Relaxed structures from a DFT study of the reaction Cu(hfac)2* → Cu(CF3C(O)CC(CF3)O)(hfac)* + H* on Al-terminated θ-CuAl2(001) precovered with 21.9 Cu per nm²

They can include metastable forms and reference structures, such as a clean host or a free molecule. Learned potentials proposed many of the starting structures, and made any amorphous part.

A slab (Al80Cu70), relaxed in rev-vdW-DF2 with the first 60 atoms held:
150
Lattice="13.5152 0 0 0 13.5152 0 0 0 27.5" pbc="T T F"
Al 2.275 0.068 6
Al 5.474 0.428 6
Al 13.447 2.275 6
Al 3.131 2.635 6
Al 7.681 2.771 6
Al 10.88 3.131 6
Al 5.338 4.978 6
Al 8.537 5.338 6
Al 13.087 5.474 6
Al 2.771 5.834 6
Al 10.744 7.681 6
Al 0.428 8.041 6
Al 4.978 8.177 6
Al 8.177 8.537 6
Al 2.635 10.384 6
Al 5.834 10.744 6
Al 10.384 10.88 6
Al 0.068 11.24 6
Al 8.041 13.087 6
Al 11.24 13.447 6
Cu 0 0 7.218
Cu 9.461 1.352 7.218
Cu 5.406 2.703 7.218
Cu 1.352 4.055 7.218
Cu 10.812 5.406 7.218
Cu 6.758 6.758 7.218
Cu 2.703 8.109 7.218
Cu 12.164 9.461 7.218
Cu 8.109 10.812 7.218
Cu 4.055 12.164 7.218
Al 3.987 0.924 8.435
Al 7.186 1.284 8.435
Al 11.736 1.419 8.435
Al 1.419 1.779 8.435
Al 9.393 3.627 8.435
Al 12.591 3.987 8.435
Al 3.627 4.122 8.435
Al 6.826 4.482 8.435
Al 1.284 6.33 8.435
Al 4.482 6.69 8.435
Al 9.033 6.826 8.435
Al 12.232 7.186 8.435
Al 6.69 9.033 8.435
Al 9.889 9.393 8.435
Al 0.924 9.529 8.435
Al 4.122 9.889 8.435
Al 12.096 11.736 8.435
Al 1.779 12.096 8.435
Al 6.33 12.232 8.435
Al 9.529 12.591 8.435
Cu 0 0 9.653
Cu 9.461 1.352 9.653
Cu 5.406 2.703 9.653
Cu 1.352 4.055 9.653
Cu 10.812 5.406 9.653
Cu 6.758 6.758 9.653
Cu 2.703 8.109 9.653
Cu 12.164 9.461 9.653
Cu 8.109 10.812 9.653
Cu 4.055 12.164 9.653
Al 4.978 8.209 10.642
Al 3.133 2.631 10.659
Al 7.652 2.721 10.738
Al 5.355 4.986 10.708
Al 2.706 5.839 10.716
Al 2.247 13.494 10.742
Al 11.29 0.042 10.79
Al 5.55 0.398 10.825
Al 13.064 5.319 10.8
Al 8.548 5.482 10.782
Al 0.467 8.072 10.752
Al 2.593 10.38 10.824
Al 10.389 10.81 10.769
Al 5.893 10.861 10.78
Al 13.426 2.273 10.948
Al 8.197 8.565 10.94
Al 0.022 11.245 10.92
Al 8.151 13.073 10.93
Al 10.801 3.157 10.985
Al 10.793 7.65 10.954
Cu 5.329 2.688 12.118
Cu 4.036 12.155 12.12
Cu 0.058 0.029 12.223
Cu 1.442 3.911 12.237
Cu 6.605 6.947 12.22
Cu 2.82 8.092 12.188
Cu 12.165 9.412 12.227
Cu 9.419 1.376 12.29
Cu 10.789 5.414 12.28
Cu 8.078 10.869 12.258
Cu 8.531 3.933 12.622
Cu 2.523 1.457 12.656
Cu 4.047 5.512 12.69
Cu 13.087 6.869 12.651
Cu 5.355 9.407 12.687
Cu 10.396 12.319 12.667
Al 4.75 0.654 13.495
Al 6.235 4.69 13.486
Al 3.182 10.234 13.535
Al 11.559 0.816 13.61
Al 7.305 1.962 13.604
Al 12.82 4.544 13.583
Al 1.863 6.107 13.62
Al 8.739 6.275 13.568
Al 0.683 8.909 13.597
Al 10.077 9.999 13.588
Al 12.805 11.498 13.697
Al 6.01 11.605 13.684
Al 1.976 12.751 13.655
Al 7.449 8.866 13.786
Al 0.572 2.016 13.9
Al 3.427 3.437 13.882
Al 8.43 12.969 13.925
Al 10.329 3.321 14.017
Al 4.676 7.436 14.037
Al 11.229 7.489 13.997
Cu 7.905 4.125 15.131
Cu 6.342 0.15 15.238
Cu 3.082 1.219 15.192
Cu 5.481 2.625 15.223
Cu 0.107 6.728 15.182
Cu 1.496 10.767 15.153
Cu 3.993 12.237 15.198
Cu 10.711 12.191 15.157
Cu 6.98 6.539 15.343
Cu 9.227 8.165 15.317
Cu 2.489 8.389 15.283
Cu 4.822 9.719 15.261
Cu 12.264 2.692 15.388
Cu 4.838 5.111 15.443
Cu 0.802 4.319 15.583
Cu 8.727 10.575 15.677
Cu 12.714 0.302 15.789
Cu 10.327 1.064 15.841
Cu 11.859 5.045 15.907
Cu 9.534 5.838 15.944
Cu 11.116 9.8 15.876
Cu 8.002 1.841 16.012
Cu 2.613 6.005 15.974
Cu 13.45 9.018 16.017
Cu 6.448 11.371 16.12
Cu 1.507 13.026 16.09
Cu 3.073 3.506 16.249
Cu 6.914 8.884 16.204
Cu 12.918 11.452 16.195
Cu 1.027 1.961 16.323
Cu 8.516 12.926 16.346
Cu 9.955 3.439 16.396
Cu 11.501 7.422 16.391
Cu 4.741 7.453 16.379
